Relaxed crystal structures

Pd12Cu6Ga (R-3), relaxed in r2SCAN:
{"group": "R-3", "cell": {"a": 11.739, "c": 6.633}, "sites": [["Pd", "18f", 0.0148, 0.1415, 0.6661], ["Pd", "18f", 0.0681, 0.5604, 0.671], ["Cu", "18f", 0.0346, 0.2812, 0.3317], ["Ga", "3a", 0, 0, 0]]}

Pd4Cu3Si (Fmmm), no spin, relaxed in r2SCAN:
{"group": "Fmmm", "cell": {"a": 5.744, "b": 6.359, "c": 11.521}, "sites": [["Pd", "16j", 0.25, 0.25, 0.1212], ["Cu", "4a", 0, 0, 0], ["Cu", "8i", 0, 0, 0.2481], ["Si", "4b", 0, 0, 0.5]]}

SrPdZn (Imma), no spin, relaxed in r2SCAN:
{"group": "Imma", "cell": {"a": 5.421, "b": 5.811, "c": 7.934}, "sites": [["Sr", "4e", 0, 0.25, 0.6253], ["Pd", "4a", 0, 0, 0], ["Zn", "4c", 0.25, 0.25, 0.25]]}

SrPdZn (Pnma), no spin, relaxed in r2SCAN:
{"group": "Pnma", "cell": {"a": 7.481, "b": 4.547, "c": 7.829}, "sites": [["Sr", "4c", 0.0089, 0.25, 0.696], ["Pd", "4c", 0.3047, 0.25, 0.4055], ["Zn", "4c", 0.171, 0.25, 0.0816]]}

Mg2Pd5Cu (P4/mmm), relaxed in r2SCAN:
{"group": "P4/mmm", "cell": {"a": 4.079, "c": 7.1}, "sites": [["Mg", "1a", 0, 0, 0], ["Mg", "1b", 0, 0, 0.5], ["Pd", "1c", 0.5, 0.5, 0], ["Cu", "1d", 0.5, 0.5, 0.5], ["Pd", "4i", 0, 0.5, 0.2631]]}
